Relaxed point defects in AgLaTe2 (P2/m)

Each is one defect in a periodic cell, named by the atoms that it adds and removes. Nearby atoms may have rearranged, and its site needn't be the most stable one. Unless it was free, the lattice is the bulk crystal's, which may come from another functional.

Sb in place of one Te atom (Ag12La12SbTe23, charge +1), relaxed in r2SCAN+rVV10:
48
Lattice="7.0353 0 7.944 7.4476 0 -8.0177 0 13.8745 0" pbc="T T T"
Te 5.533 4.824 -5.522
Te 5.507 13.652 -5.536
Te 5.658 9.293 -5.419
Ag 9.911 4.545 -5.16
Ag 9.817 0.073 -5.055
La 6.94 2.274 -4.269
La 7.366 6.974 -4.045
La 7.414 11.6 -4.01
Ag 11.878 0.031 -2.76
Ag 12.003 4.602 -2.78
Ag 4.714 4.665 -2.83
Ag 4.699 9.256 -2.773
Ag 11.986 9.255 -2.829
Ag 4.704 13.842 -2.829
Te 9.134 9.254 -2.603
Sb 9.221 0.736 -2.466
Te 9.255 3.71 -2.523
Te 5.321 2.326 -1.412
Te 12.837 2.317 -1.362
Te 5.504 6.93 -1.402
Te 12.677 6.95 -1.397
Te 5.503 11.58 -1.399
Te 12.682 11.563 -1.404
La 7.152 0.054 0.01
La 7.188 4.57 -0.018
La 0.079 4.65 -0.014
La 0.073 9.267 -0.03
La 7.255 9.256 -0.03
La 0.067 13.847 -0.021
Te 9.037 6.917 1.239
Te 9.017 11.583 1.248
Te 1.765 2.302 1.312
Te 9.049 2.315 1.311
Te 1.865 6.906 1.418
Te 1.878 11.606 1.396
Te 5.344 4.614 2.543
Te 5.382 9.242 2.517
Te 5.321 0.029 2.575
Ag 9.8 9.258 2.639
Ag 9.733 4.637 2.693
Ag 2.56 9.263 2.749
Ag 9.729 13.867 2.69
La 7.133 6.934 3.933
La 7.112 11.578 3.929
La 7.163 2.305 3.967
Te 8.924 9.256 5.325
Te 8.925 4.654 5.358
Te 8.921 13.846 5.357

Sb in place of one Te atom (Ag12La12SbTe23, charge +3), relaxed in r2SCAN+rVV10:
48
Lattice="7.0353 0 7.944 7.4476 0 -8.0177 0 13.8745 0" pbc="T T T"
Te 5.525 0.191 -5.519
Te 5.483 9.052 -5.521
Te 5.648 4.639 -5.421
Ag 9.833 13.72 -4.966
La 6.979 11.543 -4.323
La 7.368 2.339 -4.039
La 7.384 6.927 -4.01
Ag 4.673 0.032 -2.832
Ag 4.709 4.615 -2.769
Ag 11.977 4.62 -2.83
Ag 4.7 9.218 -2.815
Ag 11.995 9.247 -2.772
Ag 11.888 13.867 -2.787
Te 9.141 4.633 -2.601
Te 9.225 9.965 -2.565
Sb 9.325 12.937 -2.366
Te 5.429 11.567 -1.478
Te 5.499 2.288 -1.398
Te 12.634 2.307 -1.402
Te 5.478 6.946 -1.389
Te 12.676 6.909 -1.385
Te 12.727 11.605 -1.367
La 0.068 0.061 -0.008
La 0.085 4.6 -0.006
La 7.26 4.618 -0.029
La 0.027 9.164 -0.007
La 7.199 9.241 0.015
La 7.161 13.845 0.051
Te 9.044 2.27 1.251
Te 9.059 6.932 1.274
Te 9.025 11.535 1.326
Te 1.761 11.562 1.277
Te 1.896 2.226 1.448
Te 1.862 6.955 1.393
Te 5.388 4.634 2.53
Te 5.345 9.234 2.561
Te 5.268 13.858 2.568
Ag 2.577 4.604 2.748
Ag 9.815 4.591 2.661
Ag 9.724 9.225 2.729
Ag 9.748 13.853 2.697
Ag 2.489 9.308 2.789
La 7.132 2.312 3.935
La 7.141 11.559 3.948
La 7.158 6.925 3.956
Te 8.942 4.594 5.347
Te 8.926 9.29 5.396
Te 8.906 13.867 5.356

Sb in place of one Te atom (Ag12La12SbTe23, charge +2, atomic moments summing to 0.6 μB), relaxed in r2SCAN+rVV10:
48
Lattice="7.0353 0 7.944 7.4476 0 -8.0177 0 13.8745 0" pbc="T T T"
Te 5.513 4.806 -5.522
Te 5.523 13.671 -5.538
Te 5.637 9.254 -5.433
Ag 9.914 4.565 -5.188
Ag 9.832 0.113 -4.999
La 6.965 2.31 -4.3
La 7.371 6.96 -4.036
La 7.372 11.548 -4.037
Ag 11.924 0.032 -2.771
Ag 12.014 4.627 -2.765
Ag 4.708 4.661 -2.823
Ag 4.703 9.259 -2.778
Ag 11.978 9.266 -2.827
Ag 4.7 13.842 -2.846
Te 9.131 9.246 -2.602
Te 9.246 3.82 -2.533
Sb 9.304 0.862 -2.408
Te 5.383 2.313 -1.454
Te 12.769 2.301 -1.354
Te 5.49 6.932 -1.402
Te 12.68 6.971 -1.382
Te 5.499 11.586 -1.407
Te 12.676 11.576 -1.408
La 7.149 0.04 0.034
La 7.18 4.595 -0.001
La 0.064 4.686 -0.005
La 0.083 9.273 -0.021
La 7.246 9.252 -0.03
La 0.083 13.834 -0.015
Te 9.039 6.92 1.243
Te 9.023 11.589 1.243
Te 1.765 2.309 1.302
Te 9.036 2.32 1.315
Te 1.867 6.918 1.403
Te 1.885 11.629 1.433
Te 5.384 9.236 2.527
Te 5.288 0.022 2.572
Te 5.337 4.618 2.558
Ag 9.795 9.261 2.637
Ag 9.718 4.64 2.702
Ag 9.741 13.873 2.686
Ag 2.564 9.268 2.753
La 7.141 6.936 3.935
La 7.126 11.573 3.922
La 7.162 2.314 3.959
Te 8.928 9.264 5.328
Te 8.916 13.858 5.349
Te 8.923 4.625 5.374

Sb in place of one Te atom (Ag12La12SbTe23, atomic moments summing to 0.5 μB), loosely relaxed in r2SCAN+rVV10:
48
Lattice="7.0353 0 7.944 7.4476 0 -8.0177 0 13.8745 0" pbc="T T T"
Te 5.61 0.034 -5.45
Te 5.603 4.598 -5.447
Te 5.576 9.249 -5.448
La 7.381 2.314 -3.976
La 7.344 6.941 -4.027
La 7.347 11.561 -4.027
Ag 4.708 0.007 -2.786
Ag 11.949 0.009 -2.812
Ag 4.704 4.625 -2.784
Ag 11.947 4.621 -2.808
Ag 4.698 9.251 -2.779
Ag 11.947 9.25 -2.815
Te 9.118 4.654 -2.593
Te 9.109 9.25 -2.596
Te 9.123 13.849 -2.595
Te 5.437 2.314 -1.364
Te 12.695 2.314 -1.389
Te 5.432 6.94 -1.365
Te 12.672 6.945 -1.402
Te 5.43 11.566 -1.368
Te 12.678 11.561 -1.407
La 7.242 4.639 -0.029
La 0.009 9.249 0.009
La 7.236 9.251 -0.037
La 0.017 13.836 -0.017
La 7.247 13.86 -0.031
Sb 1.835 2.31 1.283
Te 9.039 2.311 1.284
Te 1.813 6.941 1.349
Te 9.041 6.933 1.298
Te 1.819 11.548 1.35
Te 9.049 11.559 1.294
Te 5.349 0.003 2.531
Te 5.34 4.616 2.533
Te 5.374 9.249 2.532
Ag 9.808 0.003 2.683
Ag 2.491 0.088 2.697
Ag 2.477 4.533 2.702
Ag 9.803 4.619 2.693
Ag 9.777 9.246 2.705
Ag 2.537 9.243 2.761
La 7.128 2.314 3.95
La 7.121 6.933 3.953
La 7.131 11.565 3.951
Te 8.909 0.005 5.345
Te 8.906 4.627 5.354
Te 8.893 9.246 5.369
La 7.043 4.661 7.93

Sb in place of one Te atom (Ag24La24SbTe47, charge -1), relaxed in r2SCAN+rVV10:
96
Lattice="0.4122 0 -15.9617 0.2061 -13.8745 -7.9809 -14.2768 0 -7.9072" pbc="T T T"
Ag -11.182 -13.787 -29.149
La -13.716 -11.561 -27.91
Ag -9.182 -13.871 -26.68
Te -4.766 -13.868 -26.485
Te -11.996 -9.215 -26.426
Te -8.437 -11.561 -25.246
La -6.624 -13.868 -23.916
La -6.624 -9.255 -23.916
Te -12.063 -11.562 -22.555
Te -4.82 -11.563 -22.578
Te -12.067 -6.94 -22.552
Te -4.822 -6.938 -22.584
Te -12.054 -2.333 -22.519
Te -1.263 -9.232 -21.375
Te -8.493 -4.628 -21.351
Te -8.483 -9.244 -21.347
Ag -4.084 -9.248 -21.154
Ag -11.323 -13.873 -21.136
Ag -11.324 -9.25 -21.136
Ag -11.332 -4.642 -21.116
La -6.726 -11.562 -19.914
La -6.721 -6.929 -19.92
La -6.739 -2.305 -19.93
Ag -9.368 -9.248 -18.682
Ag -2.12 -9.241 -18.708
Ag -9.372 -4.616 -18.682
Ag -2.125 -4.603 -18.709
Te -12.196 -13.872 -18.476
Te -12.197 -9.252 -18.476
Te -4.965 -9.244 -18.488
Te -4.965 -4.607 -18.496
Te -12.204 -4.635 -18.448
Te -12.202 -0.034 -18.445
Te -8.64 -11.562 -17.258
Te -1.397 -11.56 -17.293
Te -8.636 -6.929 -17.264
Te -1.398 -6.924 -17.291
Te -8.636 -2.303 -17.262
Te -1.382 -2.299 -17.29
La 0.405 -13.869 -15.98
La 0.403 -9.252 -15.98
La 0.409 -4.604 -15.958
La -14.022 -13.821 -15.852
La -14.023 -9.304 -15.853
La -6.843 -9.25 -15.929
La -6.833 -4.619 -15.934
Sb -12.282 -11.562 -14.606
Te -5.033 -11.563 -14.609
Te -5.033 -6.937 -14.61
Te -12.273 -2.309 -14.57
Te -5.029 -2.313 -14.603
Te -12.261 -6.918 -14.537
Te -1.458 -13.873 -13.407
Te -8.712 -9.246 -13.373
Te -1.459 -9.246 -13.406
Te -8.7 -4.618 -13.37
Te -1.46 -4.635 -13.399
Te -8.689 -0.001 -13.367
Te -1.469 -0.015 -13.394
Ag -11.598 -9.338 -13.187
Ag -4.291 -9.249 -13.188
Ag -4.29 -4.628 -13.182
Ag -4.29 -0.004 -13.174
Ag -11.541 -4.608 -13.134
La -6.949 -11.56 -11.954
La 0.306 -11.561 -11.976
La 0.31 -6.946 -11.973
La 0.305 -2.313 -11.975
La -6.945 -6.944 -11.95
La -6.93 -2.318 -11.939
Ag -9.596 -9.252 -10.717
Ag -2.335 -9.248 -10.739
Ag -9.58 -4.631 -10.701
Ag -2.332 -4.644 -10.727
Ag -9.574 -0.001 -10.702
Ag -2.326 -0.005 -10.727
Te -5.179 -9.255 -10.523
Te -12.412 -4.615 -10.467
Te -5.173 -4.642 -10.516
Te -5.171 -0.007 -10.507
Te -1.606 -11.561 -9.33
Te -8.844 -6.944 -9.28
Te -1.586 -6.947 -9.31
Te -8.843 -2.317 -9.282
Te -1.602 -2.322 -9.311
La -7.04 -4.631 -7.953
La 0.207 -4.642 -7.978
La -7.048 -0.002 -7.948
Te -5.238 -2.315 -6.627
Te -1.666 -4.611 -5.42
Te -8.919 -0.002 -5.393
Ag -4.496 -4.624 -5.201
Ag -4.497 -0.001 -5.207
La 0.098 -6.934 -3.995
La 0.102 -2.301 -3.991
Ag -2.542 0 -2.759

One Ag vacancy (Ag15La16Te32), relaxed in r2SCAN+rVV10:
63
Lattice="-7.0353 9.2497 -7.944 -14.0706 0 -15.888 -0.4122 -18.4994 15.9617" pbc="T T T"
Ag -16.6 4.623 -18.618
Te -19.437 4.609 -18.42
Te -15.861 2.305 -17.214
Te -15.874 6.936 -17.203
Te -15.941 0 -13.313
Ag -18.769 0 -13.117
La -14.145 -2.3 -11.901
La -14.145 2.3 -11.901
Ag -16.821 -4.607 -10.657
Ag -9.6 0 -10.68
Ag -9.565 4.627 -10.674
Te -19.659 -4.591 -10.472
Te -12.41 0 -10.528
Te -12.402 4.64 -10.476
Te -8.838 2.314 -9.259
Te -8.826 6.944 -9.27
Te -16.102 -6.925 -9.24
Te -16.081 -2.308 -9.228
La -14.348 -9.25 -7.857
La -14.284 -4.624 -7.91
La -14.226 0 -7.944
La -21.477 -9.25 -7.846
Te -12.49 -6.945 -6.593
Te -12.46 -2.324 -6.584
Te -8.895 -4.624 -5.373
Te -8.9 0 -5.368
Te -16.227 -9.25 -5.323
Ag -11.728 -4.644 -5.183
Ag -11.736 0 -5.184
La -14.434 -11.528 -3.937
La -14.434 -6.972 -3.937
La -7.137 -2.312 -3.946
La -7.137 2.312 -3.946
Ag -2.549 0 -2.751
Ag -9.785 -9.25 -2.704
Ag -9.786 -4.643 -2.713
Te -12.621 -9.25 -2.509
Te -12.624 -4.659 -2.528
Te -5.391 0 -2.502
Te -9.045 -6.942 -1.284
Te -9.067 -2.325 -1.296
La -7.249 -4.626 0.034
La -14.441 -13.898 0.082
La -14.485 -9.25 0.065
Te -12.694 -16.211 1.43
Te -12.672 -11.551 1.415
Te -5.425 -6.926 1.36
Te -5.454 -2.304 1.351
Te -9.12 -13.86 2.61
Te -9.095 -9.25 2.603
Te -1.86 -4.625 2.571
Ag -11.961 -13.9 2.801
Ag -4.693 -4.606 2.761
Ag -11.93 -9.25 2.854
La -7.34 -11.565 4.026
La -7.34 -6.934 4.026
Ag -2.741 -9.25 5.242
Te -5.574 -9.25 5.427
La -7.406 -13.851 8.026
Te -5.637 -16.198 9.359
Te -5.659 -11.538 9.374
Te -2.085 -13.89 10.554
Ag -4.926 -13.849 10.745
